Relaxed structures: I4/mmm Sr2TiO4(110) on Pnma MgB4(001)

2 cells of Sr2TiO4(110) on 3 of MgB4(001), with [1-10] along [100]; the film is strained by +4.4% and −0.4% in the plane and −0.9% along its normal. The learned potential PET-MAD placed the film on the substrate, for up to three pairs of terminations. DFT then relaxed up to 6 Å on each side of the interface, with the rest of the substrate held and the rest of the film rigid, and the same atoms of each slab alone.

The interface (144 B, 36 Mg, 56 O, 28 Sr and 14 Ti atoms), relaxed in r2SCAN+rVV10:
278
Lattice="0 5.4674 0 -13.1316 0 0 0 0 53.76" pbc="T T F"
Mg -12.049 5.264 6.634
Mg -7.672 5.264 6.634
Mg -3.294 5.264 6.634
B -9.852 1.112 6.713
B -5.475 1.112 6.713
B -1.098 1.112 6.713
B -9.851 2.818 6.925
B -5.474 2.818 6.925
B -1.097 2.818 6.925
B -12.859 1.961 7.293
B -11.223 1.961 7.292
B -8.482 1.961 7.293
B -6.846 1.961 7.292
B -4.105 1.961 7.293
B -2.468 1.961 7.292
B -10.703 3.457 8.244
B -9.001 3.457 8.244
B -6.325 3.457 8.244
B -4.624 3.457 8.244
B -1.948 3.457 8.244
B -0.247 3.457 8.244
Mg -9.85 0.227 8.815
Mg -5.473 0.227 8.815
Mg -1.095 0.227 8.815
B -12.041 2.44 8.904
B -7.664 2.44 8.904
B -3.286 2.44 8.904
B -12.041 4.262 8.902
B -7.663 4.262 8.902
B -3.286 4.262 8.902
B -12.041 1.515 10.356
B -7.663 1.515 10.356
B -3.286 1.515 10.356
B -12.039 5.162 10.393
B -7.662 5.162 10.393
B -3.285 5.162 10.393
Mg -9.846 2.982 10.471
Mg -5.468 2.982 10.471
Mg -1.091 2.982 10.471
B -10.689 0.724 11.024
B -9.013 0.723 11.024
B -6.312 0.724 11.024
B -4.636 0.723 11.024
B -1.935 0.724 11.024
B -0.259 0.723 11.024
B -12.877 4.737 11.956
B -11.197 4.737 11.956
B -8.5 4.737 11.956
B -6.82 4.737 11.956
B -4.123 4.737 11.956
B -2.443 4.737 11.956
Mg -12.037 2.49 12.518
Mg -7.66 2.49 12.518
Mg -3.283 2.49 12.518
B -9.849 0.286 12.584
B -5.471 0.286 12.584
B -1.094 0.286 12.584
B -9.849 3.94 12.619
B -5.471 3.94 12.619
B -1.094 3.94 12.619
B -9.849 1.206 14.062
B -5.471 1.206 14.062
B -1.094 1.206 14.062
B -9.849 3.02 14.097
B -5.471 3.02 14.097
B -1.094 3.02 14.097
Mg -12.037 5.224 14.163
Mg -7.66 5.224 14.163
Mg -3.283 5.224 14.163
B -12.877 2.004 14.725
B -11.197 2.004 14.725
B -8.5 2.004 14.725
B -6.82 2.004 14.725
B -4.123 2.004 14.725
B -2.443 2.004 14.725
B -10.689 3.464 15.652
B -9.009 3.464 15.652
B -6.311 3.464 15.652
B -4.632 3.464 15.652
B -1.934 3.464 15.652
B -0.254 3.464 15.652
Mg -9.849 0.244 16.215
Mg -5.471 0.244 16.215
Mg -1.094 0.244 16.215
B -12.037 2.448 16.281
B -7.66 2.448 16.281
B -3.283 2.448 16.281
B -12.037 4.261 16.315
B -7.66 4.261 16.315
B -3.283 4.261 16.315
B -12.037 1.527 17.759
B -7.66 1.527 17.759
B -3.283 1.527 17.759
B -12.037 5.181 17.793
B -7.66 5.181 17.793
B -3.283 5.181 17.793
Mg -9.849 2.977 17.859
Mg -5.471 2.977 17.859
Mg -1.094 2.977 17.859
B -10.689 0.73 18.422
B -9.009 0.73 18.422
B -6.311 0.73 18.422
B -4.632 0.73 18.422
B -1.934 0.73 18.422
B -0.254 0.73 18.422
B -12.877 4.737 19.349
B -11.197 4.737 19.349
B -8.5 4.737 19.349
B -6.82 4.737 19.349
B -4.123 4.737 19.349
B -2.443 4.737 19.349
Mg -12.037 2.49 19.911
Mg -7.66 2.49 19.911
Mg -3.283 2.49 19.911
B -9.849 0.286 19.977
B -5.471 0.286 19.977
B -1.094 0.286 19.977
B -9.849 3.94 20.012
B -5.471 3.94 20.012
B -1.094 3.94 20.012
B -9.849 1.206 21.455
B -5.471 1.206 21.455
B -1.094 1.206 21.455
B -9.849 3.02 21.49
B -5.471 3.02 21.49
B -1.094 3.02 21.49
Mg -12.037 5.224 21.556
Mg -7.66 5.224 21.556
Mg -3.283 5.224 21.556
B -12.877 2.004 22.118
B -11.197 2.004 22.118
B -8.5 2.004 22.118
B -6.82 2.004 22.118
B -4.123 2.004 22.118
B -2.443 2.004 22.118
B -6.304 3.45 23.048
B -10.686 3.456 23.029
B -9.005 3.475 23
B -4.631 3.449 23.079
B -1.931 3.44 23.11
B -0.254 3.443 23.065
Mg -9.841 0.205 23.567
Mg -1.128 0.234 23.635
Mg -5.447 0.271 23.645
B -7.673 2.478 23.638
B -7.66 4.28 23.628
B -12.031 2.436 23.682
B -3.274 2.407 23.716
B -12.023 4.25 23.689
B -3.292 4.235 23.811
B -7.627 5.255 25.021
B -7.661 1.558 25.062
B -12.033 5.167 25.142
B -12.05 1.512 25.171
Mg -9.816 2.886 25.186
B -3.258 1.513 25.257
Mg -1.002 2.944 25.339
Mg -5.205 3.075 25.369
B -3.321 5.145 25.373
B -8.986 0.731 25.718
B -0.237 0.639 25.791
B -10.693 0.717 25.767
B -6.305 0.791 25.754
B -1.915 0.681 25.895
B -4.627 0.775 25.963
B -6.807 4.759 26.482
B -8.434 4.644 26.564
B -12.832 4.634 26.709
B -11.181 4.634 26.739
B -2.449 4.782 26.986
B -9.78 5.466 27.009
B -4.152 4.851 27.11
Mg -7.477 2.453 27.211
B -9.748 3.807 27.242
B -0.939 0.191 27.36
B -5.763 0.436 27.415
Mg -11.865 2.453 27.518
B -1.005 3.892 27.508
B -5.696 4.132 27.514
Mg -2.909 2.429 27.571
O -0.639 0.959 28.521
O -6.481 3.516 28.637
O -2.695 2.375 29.61
O -11.805 2.462 29.577
Ti -0.689 2.438 29.724
Sr -11.828 5.141 29.719
Ti -6.913 5.108 29.822
Sr -2.599 5.158 29.878
O -8.865 5.272 29.871
Sr -9.067 2.458 29.996
Sr -5.091 2.318 30.086
O -5.011 5.174 30.284
O -0.651 3.905 30.935
O -7.06 1.171 31.075
O -0.655 1.19 31.213
O -7.119 3.809 31.225
O -11.686 5.135 32.372
Sr -11.827 2.416 32.543
O -9.225 2.409 32.504
Ti -7.094 2.407 32.536
Sr -8.993 5.154 32.507
Ti -0.581 5.171 32.484
O -5.058 2.413 32.642
Sr -2.458 2.412 32.624
O -2.585 5.129 32.566
Sr -5.204 5.123 32.662
O -7.161 1.008 33.842
O -0.549 3.726 33.793
O -0.531 0.996 33.896
O -7.139 3.745 33.911
O -11.662 2.424 35.245
Sr -9.031 2.395 35.246
Sr -5.227 2.42 35.247
O -2.598 2.385 35.244
Ti -0.562 2.407 35.245
O -9.164 5.119 35.244
Ti -7.128 5.141 35.245
Sr -2.465 5.129 35.246
Sr -11.793 5.154 35.247
O -5.096 5.157 35.245
O -7.129 1.039 36.604
O -0.565 1.039 36.605
O -7.131 3.773 36.605
O -0.563 3.773 36.604
Sr -11.793 2.42 37.966
O -9.164 2.385 37.964
Ti -7.128 2.407 37.965
O -5.096 2.424 37.964
Sr -2.465 2.395 37.966
Sr -9.031 5.129 37.966
O -2.598 5.119 37.964
Ti -0.562 5.141 37.965
O -11.662 5.157 37.964
Sr -5.227 5.154 37.966
O -7.131 1.039 39.324
O -0.563 1.039 39.324
O -7.129 3.773 39.324
O -0.565 3.773 39.324
O -11.662 2.424 40.683
Sr -9.031 2.395 40.685
Sr -5.227 2.42 40.685
O -2.598 2.385 40.683
Ti -0.562 2.407 40.684
O -9.164 5.119 40.683
Ti -7.128 5.141 40.684
Sr -2.465 5.129 40.685
Sr -11.793 5.154 40.685
O -5.096 5.157 40.683
O -0.557 0.982 41.954
O -7.123 3.715 41.954
O -7.138 0.989 42.122
O -0.572 3.723 42.122
Sr -11.784 2.425 43.361
O -9.178 2.434 43.406
Ti -7.128 2.385 43.429
O -5.085 2.43 43.408
Sr -2.477 2.418 43.36
Ti -0.562 5.118 43.429
O -11.65 5.163 43.408
Sr -9.043 5.152 43.36
Sr -5.218 5.158 43.361
O -2.613 5.167 43.406
O -0.564 1.278 44.525
O -7.13 4.012 44.525
O -7.13 1.325 44.95
O -0.565 4.058 44.95
Sr -9.117 2.397 46.047
Sr -2.551 5.13 46.047
Ti -0.566 2.193 46.091
Sr -5.145 2.397 46.055
O -2.521 2.546 46.059
O -11.743 2.55 46.063
Ti -7.131 4.927 46.091
Sr -11.711 5.13 46.055
O -9.087 5.28 46.059
O -5.178 5.284 46.063
O -0.568 0.761 47.136
O -7.134 3.495 47.136

The strained slab of I4/mmm Sr2TiO4(110) alone (56 O, 28 Sr and 14 Ti atoms), relaxed in r2SCAN+rVV10:
98
Lattice="0 5.4674 0 -13.1316 0 0 0 0 32" pbc="T T F"
O -0.533 0.697 6.835
O -7.099 3.431 6.835
Ti -0.533 2.118 7.892
Sr -9.08 2.327 7.925
Sr -5.118 2.328 7.923
O -11.704 2.453 7.934
O -2.494 2.452 7.935
Ti -7.1 4.852 7.892
Sr -11.684 5.062 7.923
Sr -2.514 5.061 7.925
O -9.059 5.187 7.935
O -5.138 5.186 7.935
O -7.098 1.238 9.006
O -0.533 3.972 9.006
O -0.533 1.185 9.447
O -7.1 3.918 9.447
Ti -7.098 2.296 10.541
Ti -0.532 5.029 10.541
Sr -11.742 2.335 10.611
O -9.149 2.342 10.557
O -5.05 2.339 10.556
Sr -2.457 2.327 10.612
O -11.615 5.071 10.556
Sr -9.023 5.061 10.613
Sr -5.176 5.069 10.611
O -2.583 5.077 10.556
O -7.107 0.896 11.844
O -0.541 3.63 11.843
O -0.524 0.887 12.009
O -7.09 3.621 12.009
O -11.631 2.33 13.281
Sr -9 2.302 13.282
Sr -5.196 2.327 13.283
O -2.567 2.292 13.28
Ti -0.531 2.313 13.281
O -9.133 5.025 13.28
Ti -7.097 5.047 13.281
Sr -2.434 5.035 13.282
Sr -11.762 5.061 13.283
O -5.065 5.064 13.281
O -7.098 0.946 14.64
O -0.534 0.946 14.641
O -7.1 3.679 14.641
O -0.532 3.679 14.64
Sr -11.762 2.327 16.002
O -9.133 2.292 15.999
Ti -7.097 2.313 16
O -5.065 2.33 16
Sr -2.434 2.302 16.002
Sr -9 5.035 16.002
O -2.567 5.025 15.999
Ti -0.531 5.047 16
O -11.631 5.064 16
Sr -5.196 5.061 16.002
O -7.1 0.946 17.36
O -0.532 0.946 17.359
O -7.098 3.679 17.359
O -0.534 3.679 17.36
O -11.631 2.33 18.719
Sr -9 2.302 18.721
Sr -5.196 2.327 18.721
O -2.567 2.292 18.719
Ti -0.531 2.313 18.72
O -9.133 5.025 18.719
Ti -7.097 5.047 18.72
Sr -2.434 5.035 18.721
Sr -11.762 5.061 18.721
O -5.065 5.064 18.719
O -0.526 0.888 19.99
O -7.091 3.622 19.99
O -7.106 0.896 20.158
O -0.54 3.63 20.158
Sr -11.752 2.331 21.397
O -9.147 2.34 21.442
O -5.053 2.336 21.444
Sr -2.446 2.325 21.396
O -11.619 5.07 21.444
Sr -9.012 5.059 21.396
Sr -5.187 5.065 21.397
O -2.582 5.074 21.442
Ti -7.097 2.292 21.465
Ti -0.531 5.025 21.465
O -0.533 1.185 22.561
O -7.099 3.919 22.561
O -7.099 1.231 22.986
O -0.533 3.965 22.986
Ti -0.534 2.1 24.127
Sr -9.085 2.303 24.082
Sr -5.114 2.304 24.091
O -11.712 2.457 24.099
O -2.49 2.453 24.095
Ti -7.1 4.834 24.127
Sr -11.68 5.037 24.091
Sr -2.52 5.037 24.082
O -9.056 5.187 24.095
O -5.146 5.19 24.099
O -0.537 0.668 25.171
O -7.103 3.401 25.171

The interface (144 B, 36 Mg, 56 O, 28 Sr and 14 Ti atoms), relaxed in r2SCAN+rVV10:
278
Lattice="0 5.4674 0 -13.1316 0 0 0 0 56" pbc="T T F"
B -10.646 3.407 7.623
B -9.058 3.407 7.616
B -6.269 3.407 7.623
B -4.681 3.407 7.616
B -1.892 3.407 7.623
B -0.304 3.407 7.616
Mg -9.844 0.262 7.904
Mg -5.467 0.262 7.904
Mg -1.089 0.262 7.904
B -12.041 4.269 8.08
B -7.664 4.269 8.08
B -3.287 4.269 8.08
B -12.042 2.529 8.153
B -7.665 2.529 8.153
B -3.288 2.529 8.153
B -12.042 1.495 9.512
B -7.664 1.495 9.512
B -3.287 1.495 9.512
B -12.041 5.174 9.573
B -7.663 5.174 9.573
B -3.286 5.174 9.573
Mg -9.836 2.933 9.757
Mg -5.459 2.933 9.757
Mg -1.082 2.933 9.757
B -10.69 0.696 10.203
B -9.014 0.695 10.204
B -6.313 0.696 10.203
B -4.636 0.695 10.204
B -1.935 0.696 10.203
B -0.259 0.695 10.204
B -12.875 4.727 11.145
B -11.201 4.728 11.145
B -8.498 4.727 11.145
B -6.824 4.728 11.145
B -4.121 4.727 11.145
B -2.446 4.728 11.145
Mg -12.031 2.452 11.693
Mg -7.654 2.452 11.693
Mg -3.276 2.452 11.693
B -9.85 0.293 11.779
B -5.473 0.293 11.779
B -1.096 0.293 11.779
B -9.849 3.953 11.837
B -5.472 3.953 11.837
B -1.095 3.953 11.837
B -9.849 1.206 13.265
B -5.471 1.206 13.265
B -1.094 1.206 13.265
B -9.849 3.02 13.299
B -5.471 3.02 13.299
B -1.094 3.02 13.299
Mg -12.037 5.224 13.366
Mg -7.66 5.224 13.366
Mg -3.283 5.224 13.366
B -12.877 2.004 13.928
B -11.197 2.004 13.928
B -8.5 2.004 13.928
B -6.82 2.004 13.928
B -4.123 2.004 13.928
B -2.443 2.004 13.928
B -10.689 3.464 14.855
B -9.009 3.464 14.855
B -6.311 3.464 14.855
B -4.632 3.464 14.855
B -1.934 3.464 14.855
B -0.254 3.464 14.855
Mg -9.849 0.244 15.417
Mg -5.471 0.244 15.417
Mg -1.094 0.244 15.417
B -12.037 2.448 15.484
B -7.66 2.448 15.484
B -3.283 2.448 15.484
B -12.037 4.261 15.518
B -7.66 4.261 15.518
B -3.283 4.261 15.518
B -12.037 1.527 16.962
B -7.66 1.527 16.962
B -3.283 1.527 16.962
B -12.037 5.181 16.996
B -7.66 5.181 16.996
B -3.283 5.181 16.996
Mg -9.849 2.977 17.062
Mg -5.471 2.977 17.062
Mg -1.094 2.977 17.062
B -10.689 0.73 17.624
B -9.009 0.73 17.624
B -6.311 0.73 17.624
B -4.632 0.73 17.624
B -1.934 0.73 17.624
B -0.254 0.73 17.624
B -12.877 4.737 18.552
B -11.197 4.737 18.552
B -8.5 4.737 18.552
B -6.82 4.737 18.552
B -4.123 4.737 18.552
B -2.443 4.737 18.552
Mg -12.037 2.49 19.114
Mg -7.66 2.49 19.114
Mg -3.283 2.49 19.114
B -9.849 0.286 19.18
B -5.471 0.286 19.18
B -1.094 0.286 19.18
B -9.849 3.94 19.215
B -5.471 3.94 19.215
B -1.094 3.94 19.215
B -9.849 1.206 20.658
B -5.471 1.206 20.658
B -1.094 1.206 20.658
B -9.849 3.02 20.692
B -5.471 3.02 20.692
B -1.094 3.02 20.692
Mg -12.037 5.224 20.759
Mg -7.66 5.224 20.759
Mg -3.283 5.224 20.759
B -12.877 2.004 21.321
B -11.197 2.004 21.321
B -8.5 2.004 21.321
B -6.82 2.004 21.321
B -4.123 2.004 21.321
B -2.443 2.004 21.321
B -10.689 3.464 22.248
B -9.009 3.464 22.248
B -6.311 3.464 22.248
B -4.632 3.464 22.248
B -1.934 3.464 22.248
B -0.254 3.464 22.248
Mg -9.849 0.244 22.81
Mg -5.471 0.244 22.81
Mg -1.094 0.244 22.81
B -12.037 2.448 22.877
B -7.66 2.448 22.877
B -3.283 2.448 22.877
B -12.037 4.261 22.911
B -7.66 4.261 22.911
B -3.283 4.261 22.911
B -12.04 1.517 24.34
B -3.274 1.52 24.335
B -7.663 1.534 24.354
B -12.028 5.184 24.393
B -7.656 5.176 24.399
B -3.296 5.191 24.387
Mg -9.811 3.003 24.475
Mg -5.507 3.028 24.476
Mg -1.096 2.957 24.455
B -10.687 0.728 25.009
B -9.006 0.723 25.011
B -6.313 0.741 25.01
B -4.629 0.741 25.006
B -1.932 0.707 25.03
B -0.253 0.713 25.033
B -2.451 4.743 25.988
B -12.864 4.751 26.001
B -11.198 4.772 25.974
B -8.494 4.774 25.995
B -6.819 4.791 25.989
B -4.115 4.79 25.982
Mg -11.962 2.501 26.422
Mg -3.369 2.518 26.406
Mg -7.652 2.556 26.495
B -1.098 0.248 26.596
B -9.835 0.306 26.569
B -5.468 0.349 26.577
B -1.09 3.902 26.578
B -9.869 3.98 26.658
B -5.451 4.028 26.663
B -9.761 1.224 28.027
B -5.535 1.35 27.978
B -1.039 2.932 28.016
B -9.884 2.987 28.123
B -5.474 3.097 28.124
B -1.123 1.138 28.165
Mg -7.559 5.336 28.297
B -12.75 1.618 28.463
B -2.618 1.671 28.453
B -11.232 1.946 28.516
B -8.473 2.186 28.615
B -4.09 2.153 28.553
B -6.847 2.252 28.633
Mg -11.681 4.781 28.639
Mg -2.904 4.571 28.782
O -1.044 3.666 29.221
O -7.481 5.191 30.213
O -12.069 4.533 30.725
O -2.852 4.538 30.878
Sr -5.518 4.128 31.049
Ti -0.853 4.331 31.043
Ti -7.442 1.309 31.146
Sr -9.38 4.129 31.131
Sr -11.872 1.546 31.251
Sr -2.993 1.554 31.256
O -9.397 1.524 31.426
O -5.487 1.51 31.397
O -0.849 0.275 32.283
O -0.837 2.978 32.252
O -7.429 3.088 32.324
O -7.432 0.322 32.748
Ti -0.86 1.542 33.806
O -11.997 1.573 33.811
O -2.864 1.588 33.794
O -9.552 4.241 33.848
Ti -7.408 4.234 33.787
Sr -9.308 1.506 33.904
Sr -5.561 1.517 33.889
O -5.341 4.237 33.858
Sr -12.056 4.283 33.922
Sr -2.809 4.278 33.883
O -0.878 0.177 35.111
O -7.443 2.837 35.131
O -0.859 2.938 35.105
O -7.426 0.079 35.29
Sr -12.098 1.542 36.54
O -9.469 1.506 36.537
Ti -7.434 1.528 36.538
O -5.402 1.545 36.538
Sr -2.771 1.516 36.54
O -2.904 4.24 36.537
O -11.968 4.279 36.538
Sr -9.336 4.25 36.54
Sr -5.533 4.276 36.54
Ti -0.868 4.262 36.538
O -7.437 0.161 37.898
O -0.869 0.161 37.897
O -7.434 2.894 37.897
O -0.871 2.894 37.898
O -11.968 1.545 39.257
Sr -9.336 1.516 39.259
Sr -5.533 1.542 39.259
O -2.904 1.506 39.257
Ti -0.868 1.528 39.258
O -9.469 4.24 39.257
Sr -12.098 4.276 39.259
Ti -7.434 4.262 39.258
O -5.402 4.279 39.257
Sr -2.771 4.25 39.259
O -7.434 0.161 40.617
O -0.871 0.161 40.617
O -7.437 2.894 40.617
O -0.869 2.894 40.617
Sr -12.098 1.542 41.979
O -9.469 1.506 41.976
Ti -7.434 1.528 41.977
O -5.402 1.545 41.977
Sr -2.771 1.516 41.978
O -2.904 4.24 41.976
O -11.968 4.279 41.977
Sr -9.336 4.25 41.978
Sr -5.533 4.276 41.979
Ti -0.868 4.262 41.977
O -7.428 0.103 43.247
O -0.862 2.837 43.247
O -0.877 0.111 43.416
O -7.443 2.845 43.416
Sr -9.348 1.54 44.653
Sr -5.523 1.546 44.654
Ti -0.868 1.506 44.722
O -11.956 1.551 44.701
O -2.918 1.555 44.699
Ti -7.434 4.24 44.722
Sr -12.089 4.28 44.654
O -9.484 4.289 44.699
O -5.39 4.285 44.701
Sr -2.783 4.274 44.653
O -7.436 0.4 45.818
O -0.87 3.134 45.818
O -0.87 0.446 46.243
O -7.436 3.18 46.243
Sr -12.016 1.518 47.348
Sr -2.856 1.518 47.34
Sr -9.422 4.252 47.34
Sr -5.451 4.252 47.348
Ti -7.437 1.315 47.384
O -9.393 1.668 47.352
O -5.483 1.672 47.356
Ti -0.871 4.049 47.384
O -12.049 4.405 47.356
O -2.827 4.402 47.352
O -0.873 2.616 48.429
O -7.439 5.35 48.429
